Relaxed structures from a DFT study of P substituting for Ni at the Σ9 (221)[1-10] symmetric tilt grain boundary in CsCl-type NiAl

They can include metastable forms and reference structures, such as a clean host or a free molecule. Learned potentials proposed many of the starting structures, and made any amorphous part.

A periodic cell (Al84Ni83P), relaxed in r2SCAN with the first 21 atoms held:
168
Lattice="6.075 6.075 0 -6.075 6.075 0 0 0 27.7289" pbc="T T T"
Al -4.05 4.291 0.31
Al 0 4.291 0.31
Al 4.05 4.291 0.31
Ni 0 2.107 1.282
Ni -4.05 6.519 1.345
Ni 0 6.519 1.345
Ni 4.05 6.519 1.345
Ni -2.025 8.182 1.282
Ni 2.025 8.182 1.282
Ni -2.025 4.365 26.165
Ni 2.025 4.366 26.165
Ni 0 10.44 26.165
Ni -4.05 5.968 26.339
Ni 0 5.968 26.339
Ni 4.05 5.968 26.339
Al -2.025 2.268 27.45
Al 2.025 2.268 27.45
Al 0 8.343 27.45
Al 0 0.327 27.491
Al -2.025 6.402 27.491
Al 2.025 6.402 27.491
Al -2.025 5.567 2.276
Al 2.025 5.567 2.276
Al 0 11.641 2.276
Al -2.025 2.724 2.745
Al 2.024 2.724 2.745
Ni -4.052 4.191 2.735
Ni -0.001 4.193 2.732
Ni 4.049 4.191 2.735
Al 0 8.797 2.745
Ni 0 1.565 3.651
Ni -2.026 7.642 3.652
Ni 2.027 7.642 3.652
Al -4.05 6.241 4
Al 0 6.241 4
Al 4.05 6.241 4
Ni -2.027 4.785 4.524
Ni 2.025 4.785 4.524
Ni -0.001 10.859 4.525
Al 0 3.497 5.025
Al -2.026 9.571 5.031
Al 2.025 9.571 5.031
Ni -2.025 2.14 5.432
Ni 2.024 2.14 5.432
Ni 0 8.215 5.428
Al 0 0.775 5.942
Al -2.025 6.851 5.944
Al 2.024 6.851 5.944
Ni -4.05 5.516 6.403
Ni -0.001 5.513 6.401
Ni 4.05 5.516 6.403
Al -2.027 4.156 6.9
Al 2.024 4.156 6.9
Al -0.001 10.227 6.901
Ni -0.002 2.799 7.378
Ni -2.029 8.873 7.391
Ni 2.024 8.874 7.391
Al -4.052 7.539 7.83
Al -0.002 7.54 7.823
Al 4.048 7.539 7.83
Ni -0.002 0.101 8.337
Ni -2.03 6.177 8.351
Ni 2.026 6.176 8.351
Al -4.054 4.823 8.774
Al -0.003 4.819 8.77
Al 4.049 4.823 8.774
Ni -2.031 3.511 9.286
Ni 2.027 3.511 9.286
Ni -0.003 9.589 9.29
Al -0.003 2.089 9.758
Al -2.028 8.16 9.777
Al 2.022 8.16 9.776
Ni -4.058 6.794 10.136
Ni -0.003 6.797 10.112
Ni 4.052 6.794 10.136
Al -2.032 5.559 10.884
Al 2.025 5.559 10.885
Al -0.003 11.634 10.889
Ni -4.057 4.089 11.079
Ni -0.002 4.082 11.072
Ni 4.052 4.089 11.08
Al -2.027 2.743 11.599
Al 2.02 2.743 11.598
Al -0.004 8.825 11.587
Ni -0.004 1.734 12.287
Ni -0.005 6.143 12.413
Ni -2.015 7.81 12.389
Ni 2.006 7.809 12.388
Ni -4.047 6.167 12.479
Ni 4.039 6.167 12.48
Al -2.181 9.916 13.507
Al 2.171 9.915 13.506
Al -0.005 3.81 13.592
Al -2.006 5.76 13.638
Al 1.998 5.76 13.639
Al -0.004 11.936 13.622
Al -0.003 7.791 14.082
Al -4.044 7.86 14.182
Al 4.035 7.86 14.183
Ni -2.041 3.994 15.175
Ni 2.031 3.994 15.175
Ni -0.003 5.664 15.239
P -0.005 9.997 15.231
Ni -4.18 5.531 15.251
Ni 4.175 5.529 15.252
Al -2.062 6.595 16.132
Al 2.056 6.596 16.131
Al -0.002 0.678 16.154
Ni -0.003 8.061 16.509
Al -0.003 3.415 16.649
Ni -4.072 7.955 16.606
Ni 4.068 7.954 16.607
Al -2.156 9.41 16.794
Al 2.152 9.409 16.793
Ni -0.001 10.587 17.35
Ni -1.988 4.591 17.558
Ni 1.985 4.592 17.558
Al -4.06 5.942 17.904
Al 4.054 5.942 17.904
Al -0.003 5.987 17.876
Ni -0.003 1.338 18.424
Ni -2.031 7.391 18.379
Ni 2.025 7.39 18.379
Al -2.019 2.612 18.914
Al 2.014 2.612 18.914
Al -0.003 8.683 18.878
Ni -0.002 3.983 19.33
Ni -2.022 10.032 19.305
Ni 2.018 10.031 19.304
Al -2.034 5.328 19.843
Al 2.029 5.328 19.843
Al -0.002 11.383 19.792
Ni -4.074 6.65 20.289
Ni 4.07 6.65 20.289
Ni -0.002 6.66 20.274
Al -0.002 1.937 20.792
Al -2.033 8.005 20.773
Al 2.027 8.004 20.773
Ni -0.003 9.354 21.242
Ni -2.022 3.283 21.277
Ni 2.016 3.283 21.277
Al -4.056 4.614 21.707
Al -0.003 4.629 21.717
Al 4.051 4.614 21.707
Ni -2.034 5.977 22.24
Ni 2.027 5.977 22.24
Ni -0.003 12.047 22.235
Al -0.002 7.33 22.649
Al -4.055 7.324 22.657
Al 4.051 7.324 22.657
Ni -0.002 2.569 23.177
Ni -2.029 8.636 23.169
Ni 2.025 8.636 23.169
Al -0.002 10.043 23.639
Al -2.028 3.978 23.65
Al 2.024 3.978 23.651
Ni -4.058 5.334 24.019
Ni -0.003 5.342 24.023
Ni 4.052 5.334 24.019
Al -0.002 0.51 24.752
Al -2.03 6.587 24.752
Al 2.026 6.587 24.752
Ni -0.002 8.047 24.961
Ni -4.055 8.051 24.962
Ni 4.049 8.05 24.962
Al -0.001 3.291 25.509
Al -2.025 9.364 25.505
Al 2.023 9.364 25.505

A periodic cell (Al84Ni83P), relaxed in r2SCAN with the first 21 atoms held:
168
Lattice="6.075 6.075 0 -6.075 6.075 0 0 0 27.7289" pbc="T T T"
Al -4.05 4.291 0.31
Al 0 4.291 0.31
Al 4.05 4.291 0.31
Ni 0 2.107 1.282
Ni -4.05 6.519 1.345
Ni 0 6.519 1.345
Ni 4.05 6.519 1.345
Ni -2.025 8.182 1.282
Ni 2.025 8.182 1.282
Ni -2.025 4.365 26.165
Ni 2.025 4.366 26.165
Ni 0 10.44 26.165
Ni -4.05 5.968 26.339
Ni 0 5.968 26.339
Ni 4.05 5.968 26.339
Al -2.025 2.268 27.45
Al 2.025 2.268 27.45
Al 0 8.343 27.45
Al 0 0.327 27.491
Al -2.025 6.402 27.491
Al 2.025 6.402 27.491
Al -2.025 5.595 2.286
Al 2.025 5.595 2.286
Al 0 11.673 2.284
Al -2.027 2.745 2.738
Al 2.026 2.745 2.737
Ni -4.053 4.214 2.737
Ni -0.002 4.209 2.74
Ni 4.05 4.214 2.737
Al -0.001 8.82 2.735
Ni -0.001 1.607 3.664
Ni -2.023 7.681 3.663
Ni 2.021 7.681 3.664
Al -4.048 6.278 4.004
Al -0.001 6.272 4.006
Al 4.047 6.278 4.004
Ni -2.025 4.827 4.537
Ni 2.023 4.828 4.537
Ni -0.001 10.917 4.535
Al -0.001 3.54 5.045
Al -2.023 9.62 5.034
Al 2.022 9.62 5.034
Ni -2.031 2.188 5.433
Ni 2.029 2.189 5.432
Ni -0.002 8.264 5.421
Al -0.001 0.833 5.955
Al -2.024 6.896 5.95
Al 2.021 6.897 5.95
Ni -4.053 5.563 6.414
Ni -0.002 5.555 6.42
Ni 4.049 5.563 6.414
Al -2.032 4.204 6.923
Al 2.026 4.204 6.923
Al -0.003 10.29 6.91
Ni -0.004 2.861 7.411
Ni -2.014 8.932 7.38
Ni 2.007 8.932 7.382
Al -4.051 7.607 7.829
Al -0.004 7.593 7.829
Al 4.043 7.606 7.829
Ni -2.03 6.235 8.35
Ni 2.022 6.234 8.349
Ni -0.004 0.184 8.353
Al -4.069 4.892 8.793
Al -0.005 4.883 8.806
Al 4.061 4.892 8.792
Ni -2.032 3.576 9.333
Ni 2.023 3.577 9.333
Ni -0.004 9.645 9.293
Al -0.004 2.214 9.797
Al -2.034 8.23 9.752
Al 2.025 8.229 9.752
Ni -4.091 6.933 10.139
Ni 4.083 6.932 10.137
Ni -0.005 6.875 10.198
Al -2.158 5.585 10.784
Al 2.148 5.584 10.785
Al -0.005 11.708 10.859
Ni -4.072 4.092 11.111
Ni 4.064 4.093 11.111
Ni -0.005 4.252 11.231
Al -2.06 2.807 11.683
Al 2.05 2.809 11.684
Al -0.005 9.031 11.663
Ni -0.005 1.731 12.291
P -0.008 6.269 12.268
Ni -1.911 7.706 12.301
Ni 1.898 7.705 12.301
Ni -4.03 6.194 12.448
Ni 4.016 6.196 12.448
Al -2.011 9.847 13.596
Al 1.998 9.847 13.597
Al -0.006 11.821 13.604
Al -0.006 3.684 13.724
Al -2.055 5.696 13.653
Al 2.043 5.695 13.652
Al -4.019 7.81 14.191
Al -0.006 7.839 14.244
Al 4.011 7.81 14.192
Ni -2.025 3.93 15.138
Ni 2.014 3.931 15.139
Ni -4.069 5.595 15.223
Ni 4.059 5.595 15.222
Ni -0.005 10.038 15.151
Ni -0.005 5.561 15.358
Al -0.005 0.483 16.15
Al -2.037 6.555 16.152
Al 2.028 6.554 16.152
Ni -4.051 7.927 16.61
Ni -0.003 7.928 16.625
Ni 4.044 7.927 16.61
Al -2.036 9.403 16.627
Al 2.028 9.403 16.628
Al -0.004 3.307 16.681
Ni -2.022 4.49 17.528
Ni 2.017 4.488 17.528
Ni -0.003 10.548 17.521
Al -4.056 5.882 17.883
Al -0.004 5.885 17.913
Al 4.048 5.881 17.883
Ni -0.004 1.263 18.403
Ni -2.031 7.344 18.4
Ni 2.024 7.344 18.4
Al -2.026 2.555 18.909
Al 2.018 2.554 18.91
Al -0.003 8.628 18.919
Ni -0.003 3.907 19.333
Ni -2.03 9.982 19.306
Ni 2.025 9.982 19.306
Al -2.03 5.271 19.827
Al 2.023 5.271 19.827
Al -0.003 11.341 19.823
Ni -4.054 6.606 20.282
Ni -0.003 6.607 20.294
Ni 4.049 6.606 20.282
Al -0.003 1.884 20.787
Al -2.029 7.963 20.785
Al 2.024 7.963 20.785
Ni -2.026 3.24 21.271
Ni 2.02 3.24 21.272
Ni -0.003 9.317 21.275
Al -4.052 4.578 21.709
Al -0.003 4.579 21.719
Al 4.046 4.578 21.709
Ni -2.029 5.937 22.235
Ni 2.022 5.937 22.234
Ni -0.004 12.008 22.234
Al -4.053 7.286 22.66
Al -0.003 7.288 22.664
Al 4.048 7.286 22.66
Ni -0.002 2.527 23.176
Ni -2.029 8.606 23.175
Ni 2.024 8.605 23.175
Al -2.027 3.946 23.647
Al 2.023 3.947 23.648
Al -0.002 10.021 23.648
Ni -4.053 5.301 24.028
Ni -0.003 5.301 24.032
Ni 4.047 5.301 24.028
Al -0.002 0.49 24.748
Al -2.027 6.566 24.748
Al 2.023 6.566 24.748
Ni -4.053 8.035 24.964
Ni -0.003 8.035 24.966
Ni 4.047 8.035 24.964
Al -0.001 3.266 25.516
Al -2.026 9.343 25.514
Al 2.024 9.343 25.515

A periodic cell (Al84Ni83P), relaxed in r2SCAN with the first 21 atoms held:
168
Lattice="6.075 6.075 0 -6.075 6.075 0 0 0 27.7289" pbc="T T T"
Al -4.05 4.291 0.31
Al 0 4.291 0.31
Al 4.05 4.291 0.31
Ni 0 2.107 1.282
Ni -4.05 6.519 1.345
Ni 0 6.519 1.345
Ni 4.05 6.519 1.345
Ni -2.025 8.182 1.282
Ni 2.025 8.182 1.282
Ni -2.025 4.365 26.165
Ni 2.025 4.366 26.165
Ni 0 10.44 26.165
Ni -4.05 5.968 26.339
Ni 0 5.968 26.339
Ni 4.05 5.968 26.339
Al -2.025 2.268 27.45
Al 2.025 2.268 27.45
Al 0 8.343 27.45
Al 0 0.327 27.491
Al -2.025 6.402 27.491
Al 2.025 6.402 27.491
Al -2.027 5.583 2.279
Al 2.025 5.589 2.276
Al 0.003 11.658 2.279
Al -2.019 2.737 2.738
Al 2.025 2.736 2.737
Ni -4.051 4.199 2.74
Ni 0.004 4.206 2.728
Ni 4.045 4.207 2.728
Al -0.006 8.812 2.739
Ni 0.01 1.582 3.663
Ni -2.035 7.657 3.663
Ni 2.025 7.676 3.655
Al -4.049 6.254 4.014
Al -0.001 6.266 3.994
Al 4.051 6.266 3.994
Ni -2.02 4.809 4.527
Ni 2.025 4.827 4.52
Ni -0.006 10.886 4.527
Al 0.007 3.525 5.017
Al -2.031 9.6 5.017
Al 2.025 9.606 5.047
Ni -2.02 2.174 5.417
Ni -0.005 8.248 5.419
Ni 2.025 2.166 5.456
Al 2.025 6.9 5.943
Al 0.003 0.793 5.952
Al -2.028 6.866 5.953
Ni -4.05 5.543 6.438
Ni 0.008 5.545 6.391
Ni 4.042 5.546 6.391
Al -2.021 4.187 6.902
Al 2.024 4.193 6.891
Al -0.006 10.262 6.903
Ni 0.023 2.828 7.357
Ni -2.051 8.903 7.357
Ni 2.022 8.944 7.434
Al -4.051 7.57 7.843
Al -0.015 7.574 7.804
Al 4.061 7.576 7.802
Ni 2.024 6.197 8.325
Ni 0.027 0.113 8.39
Ni -2.056 6.185 8.392
Al 0.005 4.865 8.765
Al 4.043 4.865 8.766
Al -4.052 4.868 8.859
Ni -1.972 3.531 9.257
Ni 2.024 3.567 9.292
Ni -0.056 9.606 9.258
Al 0.009 2.147 9.743
Al -2.036 8.222 9.742
Al 2.023 8.21 9.734
Ni 0.031 6.878 10.087
Ni 4.018 6.88 10.085
Ni -4.05 6.975 10.183
Al -1.973 5.625 10.854
Al 2.023 5.634 10.876
Al -0.057 11.7 10.853
Ni -0.03 4.13 11.093
Ni 4.078 4.13 11.094
P 2.026 10.073 11.462
Al -1.891 2.671 11.617
Al 2.023 2.936 11.648
Al -0.139 8.747 11.618
Ni 0.141 1.664 12.308
Ni -2.171 7.738 12.309
Ni -4.054 5.947 12.424
Ni 0.005 6.246 12.444
Ni 4.037 6.248 12.443
Ni 2.02 7.937 12.353
Al 0.01 3.811 13.588
Al -2.005 5.733 13.65
Al 2.021 5.798 13.626
Al -2.042 9.886 13.588
Al -0.028 11.808 13.649
Al 2.02 9.772 13.933
Al -4.053 7.836 14.132
Al -0.069 7.872 14.2
Al 4.111 7.872 14.2
Ni 2.022 3.977 15.141
Ni -1.997 3.979 15.2
Ni 0.015 5.645 15.205
Ni 4.029 5.645 15.205
Ni -4.053 5.662 15.244
Ni -0.036 10.055 15.201
Al -0.011 0.494 16.162
Al -2.019 6.57 16.162
Al 2.022 6.588 16.16
Al 0.002 3.345 16.634
Ni -4.052 7.957 16.593
Ni -0.003 7.951 16.627
Ni 4.051 7.95 16.627
Al -2.031 9.42 16.636
Al 2.023 9.423 16.74
Ni 2.024 4.491 17.525
Ni -2.018 4.508 17.565
Ni -0.008 10.583 17.566
Al -4.052 5.91 17.892
Al 0.004 5.896 17.887
Al 4.042 5.896 17.887
Ni -0.005 1.27 18.413
Ni -2.024 7.345 18.413
Ni 2.023 7.344 18.416
Al -2.029 2.564 18.923
Al 2.023 2.559 18.904
Al 0 8.639 18.923
Ni 0.002 3.916 19.318
Ni -2.029 9.99 19.318
Ni 2.024 10.005 19.337
Al -2.023 5.285 19.845
Al 2.023 5.275 19.829
Al -0.005 11.359 19.845
Ni -4.051 6.621 20.291
Ni 0.004 6.616 20.291
Ni 4.044 6.616 20.292
Al -0.003 1.897 20.79
Al -2.025 7.972 20.79
Al 2.023 7.973 20.794
Ni 2.023 3.248 21.266
Ni -2.029 3.252 21.28
Ni 0 9.327 21.28
Al -4.052 4.591 21.725
Al -0.001 4.586 21.716
Al 4.047 4.586 21.716
Ni -2.026 5.946 22.244
Ni 2.022 5.943 22.237
Ni -0.005 12.021 22.243
Al -4.052 7.296 22.665
Al 0 7.294 22.666
Al 4.046 7.294 22.666
Ni -0.003 2.535 23.177
Ni -2.025 8.611 23.177
Ni 2.023 8.611 23.181
Al 2.023 3.95 23.648
Al -2.026 3.952 23.653
Al -0.002 10.027 23.653
Ni -4.052 5.307 24.035
Ni 0 5.304 24.031
Ni 4.046 5.304 24.031
Al -0.003 0.495 24.751
Al -2.025 6.571 24.751
Al 2.024 6.569 24.75
Ni -4.053 8.038 24.967
Ni -0.002 8.038 24.968
Ni 4.047 8.038 24.968
Al 0 3.27 25.516
Al -2.026 9.345 25.516
Al 2.024 9.344 25.518

A periodic cell (Al84Ni83P), relaxed in r2SCAN with the first 21 atoms held:
168
Lattice="6.075 6.075 0 -6.075 6.075 0 0 0 27.7289" pbc="T T T"
Al -4.05 4.291 0.31
Al 0 4.291 0.31
Al 4.05 4.291 0.31
Ni 0 2.107 1.282
Ni -4.05 6.519 1.345
Ni 0 6.519 1.345
Ni 4.05 6.519 1.345
Ni -2.025 8.182 1.282
Ni 2.025 8.182 1.282
Ni -2.025 4.365 26.165
Ni 2.025 4.366 26.165
Ni 0 10.44 26.165
Ni -4.05 5.968 26.339
Ni 0 5.968 26.339
Ni 4.05 5.968 26.339
Al -2.025 2.268 27.45
Al 2.025 2.268 27.45
Al 0 8.343 27.45
Al 0 0.327 27.491
Al -2.025 6.402 27.491
Al 2.025 6.402 27.491
Al -2.026 5.582 2.28
Al 2.025 5.588 2.277
Al 0.001 11.657 2.279
Al -2.022 2.737 2.736
Al 2.025 2.733 2.738
Ni -4.051 4.203 2.734
Ni 0.002 4.204 2.731
Ni 4.045 4.204 2.731
Al -0.004 8.812 2.737
Ni 0.003 1.582 3.657
Ni -2.031 7.657 3.657
Ni 2.025 7.675 3.656
Al -4.05 6.253 4.014
Al 0.001 6.264 3.994
Al 4.048 6.264 3.994
Ni -2.02 4.814 4.529
Ni 2.024 4.809 4.518
Ni -0.006 10.889 4.529
Al 0.001 3.522 5.025
Al -2.028 9.597 5.025
Al 2.024 9.613 5.03
Ni -2.023 2.175 5.413
Ni 2.024 2.166 5.428
Ni -0.004 8.25 5.413
Al 0.002 0.799 5.947
Al -2.029 6.874 5.947
Al 2.024 6.886 5.935
Ni 0.006 5.541 6.391
Ni 4.042 5.542 6.391
Ni -4.051 5.543 6.459
Al -2.027 4.186 6.911
Al 2.023 4.186 6.892
Al -0.003 10.261 6.911
Ni 0.003 2.83 7.373
Ni -2.033 8.905 7.373
Ni 2.023 8.926 7.362
Al -4.053 7.581 7.835
Al -0.013 7.58 7.8
Al 4.057 7.58 7.8
Ni 2.022 6.209 8.326
Ni 0.019 0.133 8.359
Ni -2.05 6.208 8.36
Al -0.015 4.846 8.761
Al 4.058 4.846 8.76
Al -4.053 4.863 8.862
Ni -2.039 3.547 9.314
Ni 2.022 3.552 9.281
Ni 0.008 9.622 9.314
Al 2.022 8.186 9.697
Al 0.01 2.166 9.764
Al -2.041 8.241 9.765
Ni -0.062 6.829 10.06
Ni 4.107 6.829 10.059
Ni -4.053 6.938 10.171
Al 2.021 5.599 10.774
Al -2.065 5.599 10.873
Al 0.032 11.674 10.873
Ni 0.018 4.206 11.128
Ni 4.025 4.206 11.128
Ni 2.022 10.01 11.221
Al -1.934 2.799 11.582
Al 2.021 2.868 11.648
Al -0.099 8.875 11.583
Ni 0.032 1.734 12.323
Ni -2.065 7.809 12.323
Ni 0.151 6.418 12.44
Ni 3.888 6.419 12.438
Ni -4.055 6.135 12.465
P 2.021 7.882 12.54
Al -0.005 3.819 13.609
Al 2.02 5.599 13.623
Al -1.979 5.776 13.605
Al -2.03 9.894 13.609
Al -0.057 11.851 13.604
Al 2.019 9.983 13.739
Al -4.054 7.856 14.169
Al -1.846 1.851 14.263
Al -0.188 7.926 14.263
Ni -2.001 4.027 15.171
Ni 2.021 3.953 15.192
Ni 0.015 5.68 15.175
Ni 4.026 5.68 15.176
Ni -0.032 10.102 15.17
Ni -4.054 5.68 15.28
Al 2.021 6.588 16.139
Al -0.014 0.496 16.166
Al -2.018 6.571 16.167
Al -0.004 3.358 16.645
Ni -4.052 7.961 16.622
Ni 0.007 7.969 16.634
Ni 4.039 7.969 16.634
Al -2.026 9.433 16.646
Al 2.022 9.444 16.643
Ni 2.023 4.504 17.549
Ni -2.032 4.506 17.555
Ni 0.004 10.582 17.554
Al -4.053 5.914 17.901
Al 0.003 5.904 17.884
Al 4.041 5.904 17.884
Ni -0.009 1.279 18.416
Ni -2.021 7.354 18.416
Ni 2.022 7.355 18.403
Al -2.03 2.571 18.927
Al 2.022 2.567 18.919
Al 0 8.646 18.927
Ni -0.003 3.926 19.319
Ni -2.026 10.001 19.319
Ni 2.023 10.005 19.331
Al -2.026 5.29 19.84
Al 2.023 5.286 19.836
Al -0.004 11.364 19.84
Ni -4.052 6.626 20.3
Ni 0 6.621 20.29
Ni 4.046 6.621 20.291
Al -0.004 1.903 20.793
Al -2.026 7.978 20.793
Al 2.023 7.976 20.79
Ni -2.029 3.258 21.279
Ni 2.022 3.252 21.277
Ni -0.001 9.332 21.279
Al -4.052 4.592 21.721
Al -0.002 4.591 21.717
Al 4.047 4.59 21.717
Ni -2.028 5.949 22.243
Ni 2.022 5.948 22.239
Ni -0.003 12.024 22.243
Al -4.052 7.298 22.67
Al -0.001 7.298 22.665
Al 4.047 7.298 22.665
Ni -0.003 2.538 23.18
Ni -2.026 8.613 23.179
Ni 2.023 8.614 23.179
Al -2.026 3.954 23.653
Al 2.023 3.954 23.651
Al -0.002 10.029 23.653
Ni -4.052 5.306 24.034
Ni -0.003 5.309 24.031
Ni 4.047 5.309 24.031
Al -0.002 0.497 24.752
Al -2.026 6.572 24.752
Al 2.023 6.571 24.751
Ni -4.053 8.04 24.969
Ni -0.002 8.039 24.968
Ni 4.047 8.039 24.967
Al -0.001 3.272 25.516
Al -2.026 9.347 25.516
Al 2.024 9.345 25.517

A periodic cell (Al84Ni83P), relaxed in r2SCAN with the first 21 atoms held:
168
Lattice="6.075 6.075 0 -6.075 6.075 0 0 0 27.7289" pbc="T T T"
Al -4.05 4.291 0.31
Al 0 4.291 0.31
Al 4.05 4.291 0.31
Ni 0 2.107 1.282
Ni -4.05 6.519 1.345
Ni 0 6.519 1.345
Ni 4.05 6.519 1.345
Ni -2.025 8.182 1.282
Ni 2.025 8.182 1.282
Ni -2.025 4.365 26.165
Ni 2.025 4.366 26.165
Ni 0 10.44 26.165
Ni -4.05 5.968 26.339
Ni 0 5.968 26.339
Ni 4.05 5.968 26.339
Al -2.025 2.268 27.45
Al 2.025 2.268 27.45
Al 0 8.343 27.45
Al 0 0.327 27.491
Al -2.025 6.402 27.491
Al 2.025 6.402 27.491
Al -2.024 5.573 2.274
Al 2.024 5.574 2.275
Al 0 11.653 2.272
Al -2.025 2.731 2.74
Al 2.024 2.732 2.739
Ni -4.051 4.2 2.729
Ni -0.001 4.198 2.733
Ni 4.048 4.201 2.729
Al 0 8.808 2.737
Ni -2.024 7.653 3.647
Ni 2.023 7.654 3.647
Ni 0 1.58 3.652
Al -4.049 6.255 3.993
Al 0 6.252 3.996
Al 4.049 6.255 3.993
Ni -2.024 4.8 4.522
Ni 2.022 4.8 4.522
Ni -0.001 10.876 4.513
Al 0 3.51 5.03
Al -2.027 9.588 5.019
Al 2.027 9.588 5.019
Ni -2.027 2.154 5.427
Ni 2.026 2.154 5.426
Ni -0.001 8.234 5.413
Al 0 0.792 5.94
Al -2.022 6.869 5.937
Al 2.021 6.869 5.937
Ni -4.044 5.534 6.388
Ni 0 5.532 6.4
Ni 4.044 5.534 6.389
Al -2.022 4.173 6.897
Al 2.02 4.173 6.897
Al -0.001 10.258 6.876
Ni -0.002 2.813 7.39
Ni -2.029 8.901 7.37
Ni 2.025 8.9 7.37
Al -4.049 7.558 7.823
Al -0.002 7.567 7.815
Al 4.046 7.557 7.824
Ni -0.001 0.126 8.343
Ni -2.017 6.201 8.338
Ni 2.015 6.201 8.338
Al -0.002 4.845 8.773
Al -4.042 4.854 8.76
Al 4.038 4.854 8.761
Ni -0.001 9.644 9.232
Ni -2.021 3.53 9.286
Ni 2.019 3.53 9.287
Al -2.031 8.199 9.741
Al 2.026 8.199 9.741
Al -0.002 2.101 9.768
Ni -4.041 6.824 10.137
Ni -0.003 6.838 10.125
Ni 4.036 6.825 10.139
Al -2.021 5.576 10.866
Al 2.015 5.576 10.866
Al -0.003 11.67 10.878
Ni -4.037 4.125 11.065
Ni -0.001 4.082 11.068
Ni 4.033 4.124 11.066
Al -0.003 8.918 11.485
Al -2.025 2.778 11.618
Al 2.019 2.776 11.618
Ni -0.005 1.725 12.337
Ni -2.001 7.801 12.264
Ni 1.995 7.801 12.263
Ni -0.003 6.109 12.426
Ni -4.067 6.193 12.468
Ni 4.061 6.192 12.469
Al -0.003 3.846 13.591
Al -2.043 5.783 13.614
Al 2.037 5.783 13.614
Al -2.067 9.888 13.556
Al 2.06 9.889 13.555
Al -0.003 11.799 13.646
Al -0.001 7.918 13.847
Al -4.092 7.884 14.18
Al 4.083 7.884 14.18
Ni -2.007 4.026 15.169
Ni 1.999 4.026 15.169
Ni -4.129 5.603 15.199
Ni 4.124 5.602 15.198
Ni -0.004 5.819 15.181
Ni -0.003 9.899 15.198
Al -0.003 0.571 16.149
Al -2.135 6.508 16.168
Al 2.131 6.507 16.167
P -0.005 7.936 16.25
Al -0.003 3.383 16.619
Ni -4.035 7.973 16.613
Ni 4.031 7.973 16.614
Al -2.106 9.493 16.686
Al 2.101 9.492 16.686
Ni 0 10.691 17.549
Ni -1.976 4.559 17.581
Ni 1.973 4.56 17.582
Al -4.073 5.932 17.925
Al -0.002 5.92 17.927
Al 4.068 5.931 17.924
Ni -0.002 1.3 18.416
Ni -2.088 7.305 18.456
Ni 2.083 7.304 18.454
Al -2.025 2.579 18.927
Al 2.021 2.58 18.927
Al -0.002 8.636 18.852
Ni -0.002 3.909 19.346
Ni -2 9.974 19.265
Ni 1.996 9.972 19.265
Al -0.002 11.356 19.845
Al -2.045 5.278 19.869
Al 2.039 5.278 19.869
Ni -4.074 6.622 20.326
Ni -0.003 6.644 20.254
Ni 4.07 6.622 20.326
Al -0.003 1.909 20.806
Al -2.029 7.979 20.794
Al 2.023 7.979 20.793
Ni -2.024 3.252 21.289
Ni 2.017 3.253 21.291
Ni -0.003 9.324 21.26
Al -4.057 4.578 21.712
Al -0.004 4.606 21.724
Al 4.05 4.577 21.712
Ni -0.003 12.024 22.227
Ni -2.034 5.954 22.253
Ni 2.026 5.954 22.252
Al -4.058 7.299 22.681
Al -0.004 7.302 22.654
Al 4.052 7.299 22.681
Ni -0.002 2.55 23.19
Ni -2.032 8.612 23.184
Ni 2.027 8.611 23.184
Al -0.002 10.022 23.643
Al -2.028 3.958 23.658
Al 2.023 3.958 23.658
Ni -4.06 5.301 24.027
Ni -0.003 5.319 24.034
Ni 4.054 5.301 24.026
Al -0.002 0.495 24.753
Al -2.032 6.572 24.755
Al 2.029 6.572 24.755
Ni -4.056 8.042 24.975
Ni -0.003 8.034 24.963
Ni 4.051 8.042 24.975
Al -0.001 3.276 25.52
Al -2.024 9.347 25.519
Al 2.023 9.347 25.519
